Relaxed structures: P42/mnm TiO2(110) on R-3m YOF(0001)

4 cells of TiO2(110) on 6 of YOF(0001), with [1-10] along [10-10]; the film is strained by +1.1% and −4.0% in the plane and +1.5% along its normal. The learned potential PET-MAD placed the film on the substrate, for up to three pairs of terminations. DFT then relaxed up to 6 Å on each side of the interface, with the rest of the substrate held and the rest of the film rigid, and the same atoms of each slab alone.

The interface (36 F, 132 O, 48 Ti and 36 Y atoms), relaxed in r2SCAN+rVV10:
252
Lattice="0 6.5576 0 -11.3581 0 0 0 0 51.2" pbc="T T F"
F -9.463 1.097 6.551
F -5.676 1.097 6.551
F -1.891 1.097 6.551
F -11.356 4.375 6.551
F -7.569 4.375 6.551
F -3.784 4.375 6.551
Y -7.572 2.186 7.613
Y -3.786 2.186 7.613
Y 0 2.186 7.613
Y -9.465 5.464 7.613
Y -5.679 5.464 7.613
Y -1.893 5.464 7.613
O -11.357 0 8.184
O -7.571 0 8.184
O -3.784 0 8.184
O -9.464 3.279 8.184
O -5.678 3.279 8.184
O -1.892 3.279 8.184
O -7.572 2.186 9.869
O -3.786 2.186 9.869
O 0 2.186 9.869
O -9.464 5.465 9.869
O -5.679 5.465 9.869
O -1.893 5.465 9.869
Y -7.573 0.001 10.432
Y -3.787 0.001 10.432
Y -0.001 0.001 10.432
Y -9.466 3.279 10.432
Y -5.68 3.279 10.432
Y -1.894 3.279 10.432
F -9.465 1.093 11.491
F -5.679 1.093 11.491
F -1.893 1.093 11.491
F -7.572 4.372 11.491
F -3.786 4.372 11.491
F 0 4.372 11.491
F -7.572 0 12.848
F -3.786 0 12.848
F 0 0 12.848
F -9.465 3.279 12.848
F -5.679 3.279 12.848
F -1.893 3.279 12.848
Y -9.465 1.093 13.894
Y -5.679 1.093 13.894
Y -1.893 1.093 13.894
Y -7.572 4.372 13.894
Y -3.786 4.372 13.894
Y 0 4.372 13.894
O -7.572 2.186 14.45
O -3.786 2.186 14.45
O 0 2.186 14.45
O -9.465 5.465 14.45
O -5.679 5.465 14.45
O -1.893 5.465 14.45
O -9.465 1.093 16.166
O -5.679 1.093 16.166
O -1.893 1.093 16.166
O -7.572 4.372 16.166
O -3.786 4.372 16.166
O 0 4.372 16.166
Y -7.572 2.186 16.722
Y -3.786 2.186 16.722
Y 0 2.186 16.722
Y -9.465 5.465 16.722
Y -5.679 5.465 16.722
Y -1.893 5.465 16.722
F -7.572 0 17.768
F -3.786 0 17.768
F 0 0 17.768
F -9.465 3.279 17.768
F -5.679 3.279 17.768
F -1.893 3.279 17.768
F -11.353 2.182 19.13
F -3.792 2.183 19.132
F -9.457 5.467 19.123
F -5.686 5.47 19.123
F -1.893 5.486 19.143
F -7.57 2.157 19.155
Y -1.891 3.307 20.144
Y -3.773 0.019 20.211
Y -0.011 0.015 20.21
Y -9.46 3.245 20.16
Y -5.685 3.245 20.161
Y -7.571 6.557 20.21
O -11.326 4.388 20.703
O -7.57 4.377 20.716
O -3.82 4.391 20.703
O -9.497 1.04 20.789
O -5.645 1.04 20.796
O -1.891 1.143 20.761
O -9.457 3.216 22.363
O -5.684 3.214 22.369
O -1.895 3.39 22.354
O -7.572 0.037 22.485
O -3.685 6.543 22.558
O -0.095 6.536 22.553
Y -11.288 4.338 22.924
Y -3.857 4.341 22.916
Y -7.573 4.359 22.934
Y -1.888 1.262 23.05
Y -9.476 1.073 23.109
Y -5.669 1.07 23.117
F -0.005 2.327 23.952
F -7.575 2.387 24.041
F -3.765 2.353 23.972
F -9.444 5.271 23.988
F -5.696 5.289 23.978
F -1.798 4.317 24.786
O -1.797 0.621 25.525
O -4.665 0.612 25.608
O -10.268 0.652 25.594
O -7.461 0.494 25.652
Ti -1.789 4.031 26.646
Ti -3.227 0.679 26.728
Ti -0.354 0.691 26.713
O -8.901 2.636 26.744
O -6.037 2.633 26.727
O -3.186 2.68 26.726
O -0.387 2.687 26.73
Ti -6.058 0.543 26.81
Ti -8.87 0.558 26.799
O -8.873 5.115 26.826
O -6.054 5.11 26.845
O -3.276 5.182 26.807
O -0.303 5.19 26.79
Ti -7.467 3.824 27.115
Ti -10.305 3.88 27.104
Ti -4.628 3.86 27.109
O -1.786 0.637 28.141
O -10.327 0.637 28.178
O -7.471 0.649 28.215
O -4.609 0.652 28.189
O -7.467 3.837 28.914
O -4.638 3.845 28.909
O -10.297 3.86 28.906
O -1.788 3.911 28.872
Ti -1.787 0.612 30.046
Ti -10.311 0.584 30.093
Ti -7.466 0.581 30.131
Ti -4.622 0.617 30.106
O -8.89 1.904 30.204
O -6.05 1.907 30.208
O -3.203 1.912 30.181
O -0.369 1.91 30.176
Ti -3.155 3.896 30.183
Ti -0.42 3.87 30.183
O -8.888 5.847 30.168
O -6.044 5.849 30.167
O -3.211 5.863 30.163
O -0.369 5.861 30.165
Ti -8.907 3.84 30.295
Ti -6.027 3.867 30.297
O -10.307 3.884 31.479
O -7.467 3.884 31.479
O -4.628 3.884 31.479
O -1.788 3.884 31.479
O -10.307 0.605 32.182
O -7.467 0.605 32.182
O -4.628 0.605 32.182
O -1.788 0.605 32.182
Ti -8.887 0.605 33.477
Ti -6.048 0.605 33.477
Ti -3.208 0.605 33.477
Ti -0.368 0.605 33.477
O -8.887 2.594 33.477
O -6.048 2.594 33.477
O -3.208 2.594 33.477
O -0.368 2.594 33.477
Ti -10.307 3.883 33.477
Ti -7.467 3.883 33.477
Ti -4.628 3.883 33.477
Ti -1.788 3.883 33.477
O -8.887 5.173 33.476
O -6.048 5.173 33.476
O -3.208 5.173 33.476
O -0.369 5.173 33.476
O -10.307 0.605 34.772
O -7.467 0.605 34.772
O -4.628 0.605 34.772
O -1.788 0.605 34.772
O -10.307 3.884 35.475
O -7.467 3.884 35.475
O -4.628 3.884 35.475
O -1.788 3.884 35.475
Ti -10.307 0.605 36.77
Ti -7.467 0.605 36.77
Ti -4.628 0.605 36.77
Ti -1.788 0.605 36.77
O -8.887 1.894 36.77
O -6.048 1.894 36.77
O -3.208 1.894 36.77
O -0.369 1.894 36.77
Ti -8.887 3.883 36.77
Ti -6.048 3.883 36.77
Ti -3.208 3.883 36.77
Ti -0.368 3.883 36.77
O -8.887 5.873 36.771
O -6.048 5.873 36.771
O -3.208 5.873 36.771
O -0.368 5.873 36.771
O -10.307 3.884 38.066
O -7.467 3.884 38.066
O -4.628 3.884 38.066
O -1.788 3.884 38.066
O -10.307 0.605 38.769
O -7.467 0.605 38.769
O -4.628 0.605 38.769
O -1.788 0.605 38.769
Ti -8.887 0.604 39.978
Ti -6.047 0.604 39.978
Ti -3.208 0.604 39.978
Ti -0.368 0.604 39.978
O -8.889 2.568 40.078
O -6.049 2.568 40.078
O -3.21 2.568 40.078
O -0.37 2.568 40.078
O -8.888 5.198 40.079
O -6.049 5.198 40.079
O -3.209 5.198 40.079
O -0.37 5.198 40.079
Ti -10.298 3.883 40.199
Ti -7.458 3.883 40.199
Ti -4.619 3.883 40.199
Ti -1.779 3.883 40.199
O -10.308 0.604 41.343
O -7.468 0.604 41.343
O -4.629 0.604 41.343
O -1.789 0.604 41.343
O -10.307 3.883 42.072
O -7.468 3.883 42.072
O -4.628 3.883 42.072
O -1.788 3.883 42.072
Ti -10.302 0.604 43.158
Ti -7.463 0.604 43.158
Ti -4.623 0.604 43.158
Ti -1.784 0.604 43.158
O -8.882 1.837 43.5
O -6.042 1.837 43.5
O -3.203 1.837 43.5
O -0.363 1.837 43.5
Ti -8.875 3.886 43.546
Ti -6.035 3.886 43.546
Ti -3.196 3.886 43.546
Ti -0.356 3.886 43.546
O -8.882 5.925 43.501
O -6.043 5.925 43.501
O -3.203 5.925 43.501
O -0.364 5.925 43.501
O -10.301 3.881 44.659
O -7.461 3.881 44.659
O -4.622 3.881 44.659
O -1.782 3.881 44.659

The strained slab of P42/mnm TiO2(110) alone (96 O and 48 Ti atoms), relaxed in r2SCAN+rVV10:
144
Lattice="0 6.5576 0 -11.3581 0 0 0 0 33.6" pbc="T T F"
O -10.303 0.609 7.275
O -7.463 0.608 7.276
O -4.624 0.605 7.275
O -1.784 0.606 7.276
Ti -8.883 0.607 8.388
Ti -6.041 0.605 8.388
Ti -3.203 0.605 8.388
Ti -0.363 0.607 8.389
O -8.885 2.65 8.414
O -6.046 2.653 8.407
O -3.205 2.654 8.403
O -0.365 2.651 8.412
O -8.884 5.117 8.402
O -6.044 5.12 8.411
O -3.206 5.121 8.413
O -0.367 5.119 8.406
Ti -10.302 3.887 8.747
Ti -7.463 3.886 8.746
Ti -4.623 3.883 8.747
Ti -1.783 3.885 8.746
O -10.305 0.594 9.865
O -7.465 0.602 9.866
O -4.625 0.619 9.866
O -1.786 0.61 9.866
O -10.303 3.889 10.568
O -7.465 3.887 10.567
O -4.624 3.884 10.567
O -1.785 3.886 10.567
Ti -10.305 0.524 11.74
Ti -7.463 0.585 11.737
Ti -1.784 0.628 11.738
Ti -4.626 0.686 11.74
O -8.889 1.912 11.856
O -6.056 1.927 11.854
O -3.198 1.929 11.854
O -0.355 1.918 11.855
Ti -8.882 3.8 11.937
Ti -0.364 3.835 11.935
Ti -6.044 3.934 11.935
Ti -3.203 3.969 11.936
O -8.877 5.843 11.855
O -0.377 5.845 11.854
O -6.034 5.854 11.856
O -3.21 5.86 11.856
O -10.303 3.886 13.153
O -7.464 3.886 13.153
O -4.624 3.886 13.153
O -1.785 3.886 13.153
O -10.303 0.607 13.856
O -7.464 0.607 13.856
O -4.624 0.607 13.856
O -1.785 0.607 13.856
Ti -8.883 0.606 15.151
Ti -6.044 0.606 15.151
Ti -3.204 0.606 15.151
Ti -0.365 0.606 15.151
O -8.883 2.595 15.152
O -6.044 2.595 15.152
O -3.204 2.595 15.152
O -0.365 2.595 15.152
Ti -10.303 3.885 15.151
Ti -7.464 3.885 15.151
Ti -4.624 3.885 15.151
Ti -1.785 3.885 15.151
O -8.884 5.175 15.151
O -6.044 5.175 15.151
O -3.204 5.175 15.151
O -0.365 5.175 15.151
O -10.303 0.607 16.447
O -7.464 0.607 16.447
O -4.624 0.607 16.447
O -1.785 0.607 16.447
O -10.303 3.886 17.15
O -7.464 3.886 17.15
O -4.624 3.886 17.15
O -1.785 3.886 17.15
Ti -10.303 0.606 18.445
Ti -7.464 0.606 18.445
Ti -4.624 0.606 18.445
Ti -1.785 0.606 18.445
O -8.884 1.896 18.444
O -6.044 1.896 18.444
O -3.204 1.896 18.444
O -0.365 1.896 18.444
Ti -8.883 3.885 18.445
Ti -6.044 3.885 18.445
Ti -3.204 3.885 18.445
Ti -0.365 3.885 18.445
O -8.883 5.874 18.445
O -6.044 5.874 18.445
O -3.204 5.874 18.445
O -0.365 5.874 18.445
O -10.303 3.886 19.74
O -7.464 3.886 19.74
O -4.624 3.886 19.74
O -1.785 3.886 19.74
O -10.303 0.607 20.443
O -7.464 0.607 20.443
O -4.624 0.607 20.443
O -1.785 0.607 20.443
Ti -8.883 0.606 21.653
Ti -6.044 0.606 21.653
Ti -3.204 0.606 21.653
Ti -0.364 0.606 21.653
O -8.885 2.57 21.752
O -6.045 2.57 21.752
O -3.206 2.57 21.752
O -0.366 2.57 21.752
O -8.885 5.2 21.753
O -6.045 5.2 21.753
O -3.206 5.2 21.753
O -0.366 5.2 21.753
Ti -10.294 3.884 21.873
Ti -7.455 3.884 21.873
Ti -4.615 3.884 21.873
Ti -1.776 3.884 21.873
O -10.304 0.606 23.017
O -7.465 0.606 23.017
O -4.625 0.606 23.017
O -1.786 0.606 23.017
O -10.303 3.885 23.747
O -7.464 3.885 23.747
O -4.624 3.885 23.747
O -1.785 3.885 23.747
Ti -10.299 0.606 24.832
Ti -7.459 0.606 24.832
Ti -4.62 0.606 24.832
Ti -1.78 0.606 24.832
O -8.878 1.839 25.174
O -6.038 1.839 25.174
O -3.199 1.839 25.174
O -0.359 1.839 25.174
Ti -8.871 3.887 25.221
Ti -6.032 3.887 25.221
Ti -3.192 3.887 25.221
Ti -0.353 3.887 25.221
O -8.879 5.927 25.175
O -6.039 5.927 25.175
O -3.2 5.927 25.175
O -0.36 5.927 25.175
O -10.297 3.883 26.333
O -7.457 3.883 26.333
O -4.618 3.883 26.333
O -1.779 3.883 26.333
